Relaxed surfaces of Zr2Al3C4 (P63/mmc)

Miller indices refer to the conventional cell with roughly a = 3.3 Å, c = 22.2 Å. A slab's termination, or an adsorbate's site, needn't be the most stable one. Unless it was free, the lattice is the bulk crystal's, which may come from another functional.

A (10-10) slab (24 Al, 32 C and 16 Zr atoms), relaxed in r2SCAN:
72
Lattice="3.3486 0 0 0 22.2276 0 0 0 29.4999" pbc="T T F"
C 0 5.557 7.542
Al 0 3.629 7.746
Al 0 7.485 7.746
C 1.674 2.842 8.507
Al 1.674 5.557 8.477
C 1.674 8.272 8.507
Zr 0 1.345 9.625
Zr 0 9.769 9.625
C 1.674 0.042 10.438
Al 1.674 3.57 10.44
Al 1.674 7.544 10.44
C 1.674 11.072 10.438
C 1.674 5.557 10.461
C 0 2.838 11.37
Al 0 5.557 11.42
C 0 8.276 11.37
Zr 0 12.404 11.454
Zr 0 20.937 11.454
C 1.674 13.962 12.285
Al 1.674 16.671 12.296
C 1.674 19.379 12.285
Zr 1.674 1.302 12.431
Zr 1.674 9.811 12.431
Al 0 14.648 13.205
C 0 16.671 13.202
Al 0 18.694 13.205
Al 0 3.559 13.339
Al 0 7.555 13.339
C 0 11.139 13.29
C 0 22.202 13.29
C 0 5.557 13.353
C 1.674 2.903 14.289
Al 1.674 5.557 14.331
C 1.674 8.211 14.289
Zr 1.674 12.433 14.275
Zr 1.674 20.908 14.275
Zr 0 1.32 15.225
Zr 0 9.794 15.225
C 0 14.017 15.21
Al 0 16.671 15.169
C 0 19.325 15.21
C 1.674 16.671 16.147
C 1.674 0.026 16.21
C 1.674 11.088 16.21
Al 1.674 14.673 16.161
Al 1.674 18.668 16.161
Al 1.674 3.534 16.295
C 1.674 5.557 16.298
Al 1.674 7.58 16.295
Zr 0 12.416 17.069
Zr 0 20.925 17.069
C 0 2.849 17.215
Al 0 5.557 17.204
C 0 8.265 17.215
Zr 1.674 1.29 18.046
Zr 1.674 9.824 18.046
C 1.674 13.952 18.13
Al 1.674 16.671 18.08
C 1.674 19.389 18.13
C 0 16.671 19.039
C 0 11.156 19.062
Al 0 14.683 19.06
Al 0 18.658 19.06
C 0 22.186 19.062
Zr 1.674 12.458 19.875
Zr 1.674 20.883 19.875
C 0 13.956 20.992
Al 0 16.671 21.023
C 0 19.386 20.992
Al 1.674 14.743 21.754
Al 1.674 18.599 21.754
C 1.674 16.671 21.958

A (0001) slab (6 Al, 8 C and 4 Zr atoms), relaxed in r2SCAN with the first 10 atoms held:
18
Lattice="3.3486 0 0 -1.6743 2.9 0 0 0 35.2209" pbc="T T F"
Zr 1.674 0.967 12.354
C 0 1.933 13.914
Al 0 0 14.6
C 0 0 16.607
Al 0 1.933 16.607
Al 0 0 18.614
C 0 1.933 19.3
Zr 1.674 0.967 20.86
C 0 0 22.164
Zr 0 1.933 23.468
Al 0 0 7.561
C 1.674 0.967 8.064
Zr 0 1.933 9.793
C 0 0 11.052
C 1.674 0.967 24.883
Al 0 0 25.769
C 0 0 27.733
Al 1.674 0.967 27.927

A (10-11) slab (24 Al, 32 C and 16 Zr atoms), relaxed in r2SCAN with the first 32 atoms held:
72
Lattice="3.3486 0 0 1.6743 22.416 0 0 0 28.6082" pbc="T T F"
Al 1.674 4.635 11.742
Al 3.349 13.79 11.962
C 1.674 7.305 12.091
Zr 3.349 0.293 12.151
C 3.349 15.78 12.222
Al 3.349 17.77 12.481
Zr 1.674 11.438 12.63
C 3.349 21.291 12.941
Zr 3.349 8.727 13.251
Al 1.674 2.395 13.4
C 1.674 4.385 13.66
Zr 1.674 19.872 13.73
C 3.349 12.86 13.79
Al 1.674 6.375 13.919
Al 3.349 15.53 14.139
C 3.349 1.59 14.27
C 1.674 9.895 14.378
C 3.349 18.2 14.487
Al 3.349 4.26 14.618
Al 1.674 13.415 14.838
C 3.349 6.93 14.966
Zr 3.349 22.334 15.026
C 1.674 15.405 15.097
Al 1.674 17.395 15.357
Zr 3.349 11.063 15.506
C 1.674 20.915 15.816
Zr 1.674 8.352 16.127
Al 3.349 2.02 16.276
C 3.349 4.01 16.535
Zr 3.349 19.497 16.606
C 1.674 12.485 16.666
Al 3.349 5.999 16.795
Zr 3.349 9.418 7.734
Al 1.674 3.187 7.884
C 1.674 5.102 7.902
Al 1.674 7.079 7.915
C 3.349 2.22 8.507
C 1.674 10.566 8.651
Al 3.349 5.14 8.832
C 3.349 7.693 9.187
Zr 1.674 0.657 9.403
Zr 3.349 11.806 9.897
C 1.674 21.63 10.084
Zr 1.674 9.042 10.426
Al 3.349 2.795 10.48
C 3.349 4.758 10.781
C 1.674 13.092 10.935
Zr 3.349 20.23 10.924
Al 3.349 6.737 11.041
C 1.674 1.916 11.342
Al 1.674 16.262 11.384
C 3.349 10.267 11.506
C 1.674 18.405 11.545
Al 1.674 15.134 17.01
C 1.674 1.027 17.073
C 3.349 9.641 17.255
Al 1.674 4.363 17.445
C 1.674 17.858 17.412
C 1.674 6.354 17.563
Al 3.349 13.065 17.714
Zr 1.674 21.993 17.778
C 3.349 15.039 17.961
Al 3.349 17.001 18.246
Zr 1.674 10.753 18.255
C 3.349 20.488 18.688
Zr 1.674 19.126 19.348
C 3.349 12.114 19.542
Al 3.349 14.76 19.925
C 3.349 17.489 20.251
Al 1.674 12.776 20.41
C 1.674 14.662 20.855
Al 1.674 16.597 20.898

A (10-11) slab (36 Al, 48 C and 24 Zr atoms), relaxed in r2SCAN with the first 32 atoms held:
108
Lattice="3.3486 0 0 1.6743 22.416 0 0 0 34.3594" pbc="T T F"
Al 3.349 4.26 14.618
Al 1.674 13.415 14.838
C 3.349 6.93 14.966
Zr 3.349 22.334 15.026
C 1.674 15.405 15.097
Al 1.674 17.395 15.357
Zr 3.349 11.063 15.506
C 1.674 20.915 15.816
Zr 1.674 8.352 16.127
Al 3.349 2.02 16.276
C 3.349 4.01 16.535
Zr 3.349 19.497 16.606
C 1.674 12.485 16.666
Al 3.349 5.999 16.795
Al 1.674 15.155 17.014
C 1.674 1.214 17.145
C 3.349 9.52 17.254
C 1.674 17.825 17.363
Al 1.674 3.884 17.494
Al 3.349 13.04 17.713
C 1.674 6.554 17.842
Zr 1.674 21.958 17.902
C 3.349 15.03 17.973
Al 3.349 17.02 18.233
Zr 1.674 10.688 18.381
C 3.349 20.54 18.692
Zr 3.349 7.976 19.002
Al 1.674 1.645 19.151
C 1.674 3.634 19.411
C 3.349 12.11 19.542
Zr 1.674 19.122 19.482
Al 1.674 5.624 19.67
Zr 3.349 9.377 7.712
Al 1.674 3.164 7.909
C 1.674 5.078 7.91
Al 1.674 7.046 7.927
C 3.349 2.229 8.557
C 1.674 10.517 8.633
Al 3.349 5.086 8.84
C 3.349 7.689 9.18
Zr 1.674 0.668 9.452
Zr 3.349 11.757 9.851
C 1.674 21.635 10.121
Zr 1.674 9.043 10.42
Al 3.349 2.804 10.549
C 3.349 4.774 10.796
C 1.674 13.043 10.844
Zr 3.349 20.245 10.948
Al 3.349 6.757 11.01
C 1.674 1.888 11.372
Al 1.674 16.451 11.364
C 3.349 10.276 11.513
C 1.674 18.485 11.627
Al 3.349 13.832 11.745
Al 1.674 4.801 11.766
C 1.674 7.25 12.089
C 3.349 15.83 12.083
Zr 3.349 0.276 12.218
Zr 1.674 11.478 12.635
Al 3.349 17.858 12.603
C 3.349 21.259 12.936
Zr 3.349 8.733 13.256
Al 1.674 2.408 13.381
C 1.674 4.385 13.658
C 3.349 13 13.743
Zr 1.674 19.892 13.793
Al 1.674 6.376 13.946
Al 3.349 15.312 14.055
C 3.349 1.599 14.259
C 1.674 9.906 14.373
C 3.349 18.268 14.548
Al 3.349 14.789 19.886
C 3.349 0.906 20.067
C 1.674 9.164 20.124
C 3.349 17.426 20.246
Al 3.349 3.307 20.406
C 3.349 6.303 20.636
Al 1.674 12.668 20.579
C 1.674 14.651 20.848
Zr 3.349 21.621 20.781
Al 1.674 16.634 21.106
Zr 3.349 10.308 21.194
C 1.674 20.171 21.561
Zr 1.674 7.553 21.981
Al 3.349 1.24 22.226
Zr 3.349 18.739 22.284
C 3.349 3.199 22.395
Al 3.349 5.359 22.42
C 1.674 11.734 22.441
Al 1.674 14.376 22.756
C 1.674 0.22 22.888
C 3.349 8.903 22.998
C 1.674 17.093 23.137
Al 1.674 3.711 23.209
C 1.674 5.674 23.246
Al 3.349 12.317 23.462
Zr 1.674 21.177 23.56
C 3.349 14.282 23.708
Zr 1.674 10.027 24.001
Al 3.349 16.242 23.967
C 3.349 19.697 24.422
Zr 1.674 18.341 25.066
C 3.349 11.35 25.287
Al 3.349 14.034 25.675
C 3.349 16.71 25.981
Al 1.674 12.028 26.154
C 1.674 13.908 26.604
Al 1.674 15.842 26.648

A (10-12) slab (24 Al, 32 C and 16 Zr atoms), relaxed in r2SCAN with the first 26 atoms held:
72
Lattice="3.3486 0 0 0 22.9719 0 0 0 27.2374" pbc="T T F"
Zr 1.674 0.042 11.61
Al 0 4.401 11.748
C 0 13.037 12.004
C 1.674 10.022 12.216
C 0 21.508 12.216
C 0 7.006 12.428
Al 0 15.643 12.683
Zr 1.674 20.001 12.822
Al 0 1.971 13.112
Al 1.674 13.457 13.112
C 0 18.248 13.363
Zr 0 11.039 13.48
C 0 3.913 13.619
C 1.674 15.398 13.619
Zr 1.674 8.271 13.757
C 1.674 1.063 13.874
Al 0 5.854 14.125
Al 1.674 17.34 14.125
Zr 0 22.281 14.416
Al 1.674 3.668 14.554
C 1.674 12.305 14.81
C 0 9.289 15.022
C 1.674 20.775 15.022
C 1.674 6.274 15.234
Al 1.674 14.91 15.489
Zr 0 19.269 15.628
Al 0 3.465 7.72
C 0 5.354 7.998
C 1.674 2.45 8.234
Al 0 7.29 8.297
Zr 1.674 9.623 8.328
Zr 0 0.78 8.924
Al 1.674 5.238 8.92
C 0 10.62 9.397
C 1.674 22.301 9.425
C 1.674 13.895 9.482
C 1.674 7.765 9.591
Al 1.674 15.853 9.853
Zr 0 20.714 10.104
Al 1.674 2.744 10.275
Al 0 14.106 10.307
Zr 1.674 11.883 10.576
C 1.674 19.197 10.616
C 1.674 4.653 10.814
C 0 16.193 10.75
C 0 1.777 11.015
Zr 0 8.983 10.985
Al 0 18.104 11.202
Al 1.674 6.585 11.309
Al 0 12.725 15.928
Al 1.674 1.207 16.035
C 1.674 17.534 16.222
Zr 1.674 10.328 16.252
C 0 14.658 16.423
C 1.674 3.118 16.487
C 0 0.113 16.622
Zr 0 7.428 16.662
Al 1.674 5.205 16.93
Al 0 16.567 16.962
Zr 1.674 21.569 17.133
Al 0 3.458 17.384
C 0 11.546 17.646
C 0 5.416 17.755
C 1.674 8.691 17.84
C 0 19.982 17.812
Al 0 14.073 18.318
Zr 1.674 18.531 18.313
Zr 0 9.688 18.909
Al 1.674 12.021 18.94
C 0 16.861 19.003
C 1.674 13.957 19.24
Al 1.674 15.846 19.517

A (10-14) slab (24 Al, 32 C and 16 Zr atoms), relaxed in r2SCAN:
72
Lattice="3.3486 0 0 0 25.0724 0 0 0 26.9183" pbc="T T F"
C 0 11.346 7.825
Al 0 13.24 8.503
Zr 0 9.159 8.732
Al 1.674 11.426 8.663
Al 1.674 24.176 8.935
C 0 23.071 9.227
C 1.674 13.491 9.426
Zr 1.674 21.312 9.531
C 1.674 0.892 9.604
C 0 19.776 9.686
C 0 7.261 9.807
C 1.674 9.947 10.043
C 0 16.487 10.046
Zr 1.674 18.107 9.953
Al 1.674 15.317 10.256
Al 1.674 2.711 10.36
Al 0 0.566 10.479
Zr 0 5.172 10.706
Zr 1.674 7.843 11.112
Al 0 10.338 11.253
Al 1.674 12.842 11.318
Al 0 22.907 11.304
C 0 2.881 11.668
C 1.674 21.757 11.757
Zr 0 19.957 11.992
C 0 12.117 12.088
C 1.674 5.801 12.162
C 1.674 18.363 12.186
C 0 24.64 12.207
Zr 0 16.725 12.395
C 1.674 14.836 12.463
C 0 8.918 12.715
Al 0 1.371 13.052
Al 0 13.839 13.121
Zr 1.674 3.776 13.19
Al 1.674 24.366 13.156
Zr 0 6.538 13.728
Al 0 11.021 13.763
Al 1.674 21.547 13.798
Al 1.674 8.943 13.866
C 1.674 1.396 14.203
Zr 1.674 18.661 14.523
C 0 20.55 14.455
C 1.674 10.746 14.712
C 0 17.023 14.732
C 0 4.513 14.757
C 1.674 23.269 14.83
Zr 1.674 15.43 14.926
C 0 13.63 15.161
C 1.674 7.433 15.251
Al 1.674 12.479 15.615
Al 0 22.544 15.6
Al 1.674 25.048 15.665
Zr 0 2.471 15.806
Zr 1.674 5.142 16.213
Al 1.674 9.748 16.439
Al 0 7.603 16.558
Al 0 20.07 16.662
C 0 0.367 16.875
C 1.674 18.899 16.873
Zr 0 17.279 16.965
C 1.674 3.053 17.111
C 1.674 15.61 17.232
C 0 9.422 17.315
Zr 0 14.075 17.387
C 0 21.895 17.492
C 1.674 12.315 17.691
Al 0 11.21 17.984
Zr 1.674 1.155 18.186
Al 0 23.96 18.255
Al 1.674 22.147 18.415
C 1.674 24.04 19.093

A (10-13) slab (24 Al, 32 C and 16 Zr atoms), relaxed in r2SCAN with the first 29 atoms held:
72
Lattice="3.3486 0 0 1.6743 23.8696 0 0 0 25.9145" pbc="T T F"
C 1.674 4.118 10.932
Zr 3.349 23.322 11.182
Al 1.674 15.876 11.382
Zr 3.349 8.43 11.582
Zr 1.674 11.211 11.632
Al 3.349 13.655 11.551
C 1.674 21.756 11.607
Al 1.674 5.986 11.663
Al 3.349 3.765 11.832
Zr 3.349 20.189 12.032
C 3.349 15.524 12.282
C 1.674 18.384 12.363
C 3.349 6.273 12.813
Al 3.349 1.192 12.901
C 1.674 9.292 12.957
Al 3.349 17.393 13.014
C 3.349 12.312 13.101
C 1.674 0.201 13.551
C 3.349 3.061 13.632
Zr 1.674 22.265 13.883
Al 3.349 14.819 14.082
Zr 1.674 7.373 14.282
Zr 3.349 10.155 14.333
Al 1.674 12.598 14.251
C 3.349 20.699 14.307
Al 3.349 4.929 14.364
Al 1.674 2.708 14.533
Zr 1.674 19.132 14.732
C 1.674 14.467 14.983
Al 3.349 3.303 7.721
C 3.349 14.427 8.031
C 1.674 2.237 8.111
C 3.349 5.151 8.225
Zr 3.349 0.494 8.598
Al 3.349 16.374 8.583
Al 3.349 7.037 8.763
Al 1.674 14.588 8.877
C 3.349 22.859 8.928
Zr 1.674 9.381 8.983
Zr 3.349 12.401 9.001
Al 1.674 4.913 9.121
Zr 1.674 21.209 9.415
C 1.674 16.608 9.511
C 3.349 19.624 9.74
C 1.674 7.391 10.081
Al 1.674 2.287 10.175
C 3.349 10.315 10.208
Al 1.674 18.483 10.195
C 1.674 13.285 10.439
C 3.349 1.233 10.787
C 3.349 17.344 15.113
C 1.674 5.274 15.397
C 3.349 8.296 15.621
Al 1.674 0.096 15.712
Al 1.674 16.293 15.74
C 1.674 11.327 15.834
C 1.674 22.792 16.157
C 1.674 1.93 16.373
Zr 3.349 21.242 16.497
Al 1.674 13.622 16.775
Al 1.674 4.048 17.014
Zr 1.674 9.097 16.98
Al 3.349 11.606 17.013
C 1.674 19.583 16.978
Zr 3.349 6.325 17.159
Al 3.349 2.215 17.284
Zr 3.349 18.086 17.314
C 3.349 13.435 17.695
C 1.674 16.359 17.8
C 3.349 4.081 17.86
C 1.674 7.331 18.016
Al 3.349 15.282 18.182

A (10-18) slab (36 Al, 48 C and 24 Zr atoms), relaxed in r2SCAN:
108
Lattice="3.3486 0 0 0 32.1294 0 0 0 26.4927" pbc="T T F"
Al 1.674 8.137 7.528
Al 1.674 10.801 7.601
C 0 12.054 7.694
Al 1.674 27.084 7.816
C 0 3.758 7.895
Zr 0 1.614 8.132
C 0 7.446 8.128
Zr 1.674 13.601 8.056
C 0 23.466 8.207
C 0 15.294 8.311
Al 1.674 22.725 8.542
C 0 31.468 8.547
Zr 1.674 16.77 8.606
Zr 0 29.269 8.715
Al 1.674 3.742 8.803
C 0 18.574 8.859
Al 0 5.686 8.989
Al 1.674 19.645 8.966
C 0 26.81 8.977
Al 0 24.85 9.533
C 1.674 9.948 9.603
C 1.674 1.852 9.673
Al 0 8.676 9.663
Zr 1.674 31.641 9.933
Zr 0 11.59 9.998
C 1.674 21.295 10.017
C 1.674 5.265 10.099
C 1.674 13.251 10.287
C 1.674 29.386 10.346
Zr 0 14.787 10.58
Zr 1.674 27.073 10.659
Al 0 17.801 10.786
Al 0 1.759 10.912
C 1.674 16.57 10.877
Al 0 20.768 10.896
C 1.674 24.722 10.858
Al 1.674 22.799 11.446
Al 1.674 6.66 11.485
Al 1.674 3.999 11.598
C 0 7.877 11.559
C 0 32.096 11.864
Zr 1.674 9.572 11.958
Zr 0 29.552 11.983
C 0 19.224 12.136
C 0 3.167 12.268
C 0 11.203 12.291
C 0 27.287 12.313
Zr 1.674 12.779 12.611
C 0 22.446 12.608
Zr 0 24.979 12.56
Al 1.674 15.757 12.793
Al 1.674 31.774 12.933
C 0 14.587 13.041
Al 1.674 18.66 12.976
Al 0 1.625 13.517
C 1.674 5.698 13.451
Al 0 20.64 13.56
Al 0 4.528 13.7
Zr 0 7.506 13.882
Zr 1.674 27.435 13.932
C 1.674 29.969 13.885
C 1.674 9.082 14.202
C 1.674 17.118 14.224
C 1.674 25.127 14.179
C 1.674 1.06 14.357
Zr 0 10.713 14.535
Zr 1.674 22.862 14.509
C 1.674 20.319 14.628
C 1.674 12.408 14.934
Al 0 16.286 14.894
Al 0 13.625 15.008
Al 0 29.615 15.046
C 0 3.715 15.616
Al 1.674 18.526 15.581
C 0 27.692 15.635
Al 1.674 31.646 15.597
Al 1.674 2.484 15.706
Zr 0 25.341 15.834
Zr 1.674 5.498 15.912
C 0 23.028 16.147
C 0 7.034 16.206
C 0 15.02 16.393
Zr 1.674 8.695 16.495
C 0 31.12 16.475
Zr 0 20.774 16.56
Al 1.674 11.609 16.83
C 0 18.433 16.819
C 0 10.337 16.89
Al 1.674 27.564 16.96
Al 0 0.64 17.527
Al 1.674 14.599 17.504
C 1.674 25.604 17.515
C 1.674 1.711 17.634
Al 0 16.543 17.69
Zr 1.674 23.145 17.778
Zr 0 3.515 17.886
C 1.674 20.946 17.946
Al 0 29.689 17.951
C 1.674 4.991 18.181
C 1.674 28.948 18.286
Zr 0 6.684 18.437
C 1.674 12.839 18.365
Zr 1.674 18.671 18.36
C 1.674 16.527 18.598
Al 0 25.33 18.676
C 1.674 8.231 18.798
Al 0 9.484 18.892
Al 0 12.148 18.965

A (10-15) slab (30 Al, 40 C and 20 Zr atoms), relaxed in r2SCAN with the first 33 atoms held:
90
Lattice="3.3486 0 0 1.6743 26.5389 0 0 0 27.0263" pbc="T T F"
Al 3.349 16.075 11.43
C 3.349 9.308 11.632
Al 3.349 2.542 11.835
Al 1.674 4.75 12.122
C 1.674 15.547 12.24
C 1.674 12.235 12.388
Al 1.674 26.344 12.358
Zr 3.349 7.16 12.539
Zr 1.674 23.406 12.75
C 3.349 21.786 12.847
C 3.349 25.241 12.793
C 3.349 18.33 12.901
Zr 1.674 20.165 12.944
Zr 1.674 9.873 13.155
C 3.349 4.797 13.306
Al 1.674 17.228 13.336
C 3.349 1.485 13.454
Al 3.349 12.282 13.572
Al 1.674 14.491 13.859
C 1.674 7.724 14.061
Al 1.674 0.957 14.264
Al 3.349 3.166 14.551
C 3.349 13.963 14.669
C 3.349 10.651 14.817
Al 3.349 24.759 14.787
Zr 1.674 5.575 14.968
Zr 3.349 21.822 15.179
C 1.674 23.656 15.221
C 1.674 16.746 15.33
C 1.674 20.201 15.276
Zr 3.349 18.581 15.373
Zr 3.349 8.288 15.584
C 1.674 3.212 15.735
Al 3.349 2.881 7.752
C 1.674 1.72 7.886
Zr 3.349 10.102 7.865
C 1.674 15.35 7.855
Zr 1.674 26.484 8.022
C 3.349 24.931 8.074
C 3.349 21.584 8.205
Zr 1.674 23.194 8.183
Zr 1.674 13.27 8.445
Al 1.674 20.304 8.427
C 3.349 4.598 8.569
C 3.349 8.225 8.652
Al 3.349 15.456 8.736
Al 1.674 17.423 8.697
C 1.674 10.874 9.116
Al 3.349 6.364 9.417
Al 1.674 4.289 9.464
C 3.349 17.15 9.775
Al 1.674 1.411 9.919
C 3.349 13.747 9.995
Zr 1.674 8.641 10.097
C 3.349 0.229 10.31
C 1.674 23.357 10.428
Zr 3.349 24.942 10.366
C 1.674 19.981 10.548
Zr 3.349 21.667 10.539
Zr 3.349 11.444 10.723
C 1.674 6.352 10.796
Al 3.349 18.787 10.839
C 1.674 3.055 11.027
Al 1.674 13.843 11.197
Al 3.349 15.637 15.76
C 3.349 26.384 15.869
Al 1.674 10.676 16.085
Al 3.349 12.798 16.246
C 3.349 6.162 16.476
Al 1.674 26.125 16.844
Al 1.674 1.593 16.972
Al 1.674 23.188 17.12
C 1.674 8.995 17.198
C 1.674 12.437 17.175
Zr 1.674 20.297 17.542
Zr 3.349 3.915 17.593
Zr 1.674 17.125 17.671
C 3.349 18.678 17.711
C 3.349 22.18 17.699
C 3.349 15.299 17.79
C 3.349 1.418 17.944
Zr 1.674 6.662 17.916
Al 1.674 14.254 17.915
Al 3.349 9.297 18.351
C 1.674 24.814 18.509
C 1.674 4.732 18.632
Al 3.349 23.929 18.84
Al 1.674 11.412 18.965
Al 3.349 0.19 19.415
C 3.349 10.803 19.468
